Relaxed surfaces of Sr16Ti9Tc7O48 (Fm-3m)

Miller indices refer to the conventional cell with roughly a = 15.7 Å. A slab's termination, or an adsorbate's site, needn't be the most stable one. Unless it was free, the lattice is the bulk crystal's, which may come from another functional.

A (100) slab (96 O, 32 Sr, 14 Tc and 18 Ti atoms, net moment 6 μB), relaxed in r2SCAN+U with the first 80 atoms held:
160
Lattice="11.125 0 0 0.015 11.1249 0 0 0 29.1972" pbc="T T F"
Ti 0 0 11.645
Ti 5.562 0 11.636
O 1.378 1.376 11.642
O 4.186 1.378 11.636
O 6.941 1.377 11.636
O 9.751 1.376 11.641
Tc 2.785 2.781 11.636
Tc 8.347 2.781 11.636
O 1.384 4.185 11.636
O 4.192 4.186 11.63
O 6.944 4.186 11.631
O 9.753 4.185 11.636
Ti 0.007 5.562 11.636
Ti 5.57 5.562 11.627
O 1.386 6.94 11.636
O 4.196 6.939 11.631
O 6.948 6.939 11.63
O 9.756 6.94 11.636
Tc 2.792 8.344 11.636
Tc 8.355 8.344 11.636
O 1.389 9.749 11.641
O 4.198 9.748 11.636
O 6.954 9.747 11.636
O 9.762 9.749 11.642
O 0 0 13.61
Sr 2.771 -0.001 13.612
O 5.562 0 13.585
Sr 8.353 0.001 13.612
Sr 0.003 2.771 13.612
O 2.781 2.777 13.624
Sr 5.565 2.781 13.603
O 8.349 2.78 13.625
O 0.007 5.562 13.585
Sr 2.789 5.562 13.603
O 5.57 5.562 13.583
Sr 8.351 5.563 13.603
O 2.791 8.345 13.625
Sr 5.575 8.344 13.603
O 8.359 8.348 13.624
Sr 0.012 8.353 13.612
Ti 0 0 15.572
Tc 5.562 0 15.572
O 1.388 1.386 15.572
O 4.156 1.401 15.572
O 6.971 1.404 15.572
O 9.74 1.387 15.572
Ti 2.778 2.775 15.572
Ti 8.35 2.778 15.572
O 1.407 4.154 15.572
O 4.162 4.157 15.572
O 6.972 4.158 15.572
O 9.726 4.155 15.572
Tc 0.007 5.562 15.572
Tc 5.57 5.562 15.572
O 1.414 6.97 15.572
O 4.168 6.966 15.572
O 6.977 6.968 15.572
O 9.733 6.971 15.572
Ti 2.79 8.347 15.572
Ti 8.362 8.35 15.572
O 1.4 9.738 15.572
O 4.168 9.721 15.572
O 6.984 9.723 15.572
O 9.752 9.739 15.572
O 0 0 17.534
Sr 2.771 -0.001 17.532
Sr 8.353 0.001 17.532
Sr 0.003 2.771 17.532
O 2.781 2.777 17.519
Sr 5.565 2.781 17.54
O 8.349 2.78 17.518
Sr 2.789 5.562 17.54
Sr 8.351 5.563 17.54
O 2.791 8.345 17.518
Sr 5.575 8.344 17.54
O 8.359 8.348 17.519
Sr 0.012 8.353 17.532
O 5.562 0 17.559
O 0.007 5.562 17.559
O 5.57 5.562 17.561
Tc 5.562 0 7.749
O 1.413 1.411 7.741
O 4.158 1.413 7.727
O 6.972 1.413 7.729
O 9.718 1.409 7.728
O 1.419 4.157 7.727
O 4.183 4.177 7.742
O 6.954 4.176 7.748
O 9.717 4.155 7.729
Tc 0.007 5.562 7.749
O 4.186 6.949 7.748
O 6.957 6.947 7.742
O 1.423 6.97 7.729
O 9.721 6.968 7.727
O 1.422 9.716 7.728
O 4.168 9.712 7.729
O 6.982 9.712 7.727
O 9.727 9.714 7.741
Tc 0 0 7.753
Ti 2.796 2.792 7.814
Ti 8.339 2.79 7.812
Ti 5.57 5.562 7.824
Ti 2.801 8.335 7.812
Ti 8.344 8.333 7.814
Sr 2.779 0 9.523
Sr 8.346 0 9.523
Sr 0.003 2.779 9.523
Sr 5.567 2.782 9.532
Sr 2.79 5.563 9.532
Sr 8.35 5.562 9.532
Sr 0.012 8.346 9.523
Sr 5.573 8.343 9.532
O 0 0 9.646
O 5.562 0 9.641
O 8.35 2.778 9.649
O 0.007 5.562 9.641
O 2.79 8.347 9.649
O 2.795 2.792 9.651
O 5.57 5.562 9.657
O 8.345 8.333 9.651
O 1.378 1.376 19.529
O 4.187 1.377 19.539
O 6.94 1.379 19.537
O 9.751 1.376 19.53
O 1.382 4.185 19.539
O 4.19 4.184 19.536
O 6.946 4.185 19.541
O 9.752 4.187 19.537
O 1.388 6.938 19.537
O 4.194 6.94 19.541
O 6.95 6.941 19.536
O 9.758 6.94 19.539
O 1.389 9.749 19.53
O 4.2 9.746 19.537
O 6.953 9.748 19.539
O 9.762 9.749 19.529
Ti 0 0 19.569
Ti 5.562 0 19.578
Tc 2.783 2.779 19.552
Tc 8.347 2.782 19.555
Ti 0.007 5.562 19.578
Ti 5.57 5.562 19.581
Tc 2.793 8.343 19.555
Tc 8.357 8.346 19.552
Sr 2.778 -0.001 21.284
Sr 8.347 0.001 21.284
Sr 0.003 2.778 21.284
Sr 5.563 2.778 21.287
Sr 2.785 5.559 21.287
Sr 8.355 5.566 21.287
Sr 0.012 8.347 21.284
Sr 5.577 8.347 21.287
O 0 0 21.482
O 5.562 0 21.487
O 2.783 2.78 21.542
O 8.354 2.775 21.543
O 0.007 5.562 21.487
O 5.57 5.562 21.488
O 8.357 8.345 21.542
O 2.786 8.35 21.543

A (100) slab (96 O, 32 Sr, 14 Tc and 18 Ti atoms, net moment 6 μB), relaxed in r2SCAN+U with the first 80 atoms held:
160
Lattice="11.125 0 0 0.015 11.1249 0 0 0 29.2063" pbc="T T F"
Tc 0 0 11.645
Tc 5.562 0 11.645
O 1.408 1.406 11.645
O 4.163 1.408 11.645
O 6.969 1.407 11.645
O 9.723 1.404 11.645
Ti 2.792 2.788 11.645
Ti 8.345 2.784 11.645
O 1.414 4.161 11.645
O 4.182 4.176 11.645
O 6.955 4.176 11.645
O 9.723 4.158 11.645
Tc 0.007 5.562 11.645
Ti 5.57 5.562 11.645
O 4.185 6.949 11.645
O 6.958 6.949 11.645
O 1.417 6.967 11.645
O 9.726 6.964 11.645
Ti 2.795 8.341 11.645
Ti 8.348 8.337 11.645
O 1.417 9.721 11.645
O 4.171 9.718 11.645
O 6.977 9.717 11.645
O 9.732 9.719 11.645
O 0 0 13.634
Sr 2.781 0.001 13.614
O 5.562 0 13.632
Sr 8.344 -0.001 13.614
Sr 0.005 2.781 13.614
O 2.789 2.786 13.593
Sr 5.567 2.791 13.606
O 8.346 2.783 13.592
O 0.007 5.562 13.632
Sr 2.798 5.564 13.606
O 5.57 5.562 13.607
Sr 8.341 5.561 13.606
Sr 0.01 8.344 13.614
O 2.794 8.342 13.592
Sr 5.573 8.334 13.606
O 8.351 8.339 13.593
Ti 0 0 15.591
Ti 5.562 0 15.581
O 1.378 1.376 15.587
O 4.186 1.378 15.581
O 6.941 1.377 15.581
O 9.751 1.376 15.586
Tc 2.785 2.781 15.581
Tc 8.347 2.781 15.581
O 1.384 4.185 15.581
O 4.192 4.186 15.575
O 6.944 4.186 15.576
O 9.753 4.185 15.581
Ti 0.007 5.562 15.581
Ti 5.57 5.562 15.572
O 1.386 6.94 15.581
O 4.196 6.939 15.576
O 6.948 6.939 15.575
O 9.756 6.94 15.581
Tc 2.792 8.344 15.581
Tc 8.355 8.344 15.581
O 1.389 9.749 15.586
O 4.198 9.748 15.581
O 6.954 9.747 15.581
O 9.762 9.749 15.587
O 5.562 0 17.53
Sr 5.565 2.781 17.549
O 0.007 5.562 17.53
Sr 2.789 5.562 17.549
O 5.57 5.562 17.528
Sr 8.351 5.563 17.549
Sr 5.575 8.344 17.549
O 0 0 17.555
Sr 2.771 -0.001 17.557
Sr 8.353 0.001 17.557
Sr 0.003 2.771 17.557
O 2.781 2.777 17.57
O 8.349 2.78 17.571
O 2.791 8.345 17.571
O 8.359 8.348 17.57
Sr 0.012 8.353 17.557
O 1.375 1.373 7.746
O 4.191 1.374 7.744
O 6.937 1.372 7.744
O 9.753 1.374 7.742
O 1.38 4.189 7.744
O 9.758 4.189 7.744
O 1.382 6.936 7.744
O 9.76 6.936 7.744
O 1.387 9.751 7.742
O 4.202 9.753 7.744
O 6.949 9.751 7.744
O 9.765 9.752 7.746
Ti 0 0 7.824
Ti 5.562 0 7.825
Tc 2.787 2.783 7.77
Tc 8.347 2.781 7.764
O 4.196 4.19 7.76
O 6.939 4.191 7.751
Ti 0.007 5.562 7.825
Ti 5.57 5.562 7.838
O 4.201 6.934 7.751
O 6.944 6.935 7.76
Tc 2.793 8.344 7.764
Tc 8.353 8.342 7.77
Sr 2.782 0.001 9.541
Sr 8.343 -0.001 9.541
Sr 0.004 2.782 9.541
Sr 0.011 8.343 9.541
Sr 5.569 2.789 9.553
Sr 2.796 5.565 9.553
Sr 8.343 5.56 9.553
Sr 5.571 8.336 9.553
O 0 0 9.662
O 5.562 0 9.664
O 2.787 2.783 9.661
O 8.347 2.781 9.658
O 0.007 5.562 9.664
O 5.57 5.562 9.685
O 2.793 8.343 9.658
O 8.353 8.342 9.661
O 1.389 1.387 19.533
O 4.157 1.403 19.548
O 6.971 1.403 19.545
O 9.74 1.387 19.532
O 1.408 4.155 19.548
O 4.162 4.157 19.55
O 9.727 4.156 19.545
O 1.413 6.969 19.545
O 6.978 6.968 19.55
O 9.732 6.97 19.548
O 1.4 9.738 19.532
O 4.169 9.721 19.545
O 6.983 9.722 19.548
O 9.751 9.738 19.533
Ti 0 0 19.57
Tc 5.562 0 19.561
Ti 2.776 2.772 19.585
Ti 8.355 2.774 19.587
O 6.974 4.157 19.557
Tc 0.007 5.562 19.561
Tc 5.57 5.562 19.564
O 4.166 6.968 19.557
Ti 2.785 8.351 19.587
Ti 8.364 8.353 19.585
Sr 2.777 -0.001 21.289
Sr 8.348 0.001 21.289
Sr 0.003 2.777 21.289
Sr 5.564 2.779 21.291
Sr 2.786 5.56 21.291
Sr 8.354 5.565 21.291
Sr 0.012 8.348 21.289
Sr 5.576 8.346 21.291
O 0 0 21.481
O 2.768 2.764 21.491
O 8.369 2.76 21.491
O 2.771 8.365 21.491
O 8.372 8.361 21.491
O 5.562 0 21.551
O 0.007 5.562 21.551
O 5.57 5.562 21.556
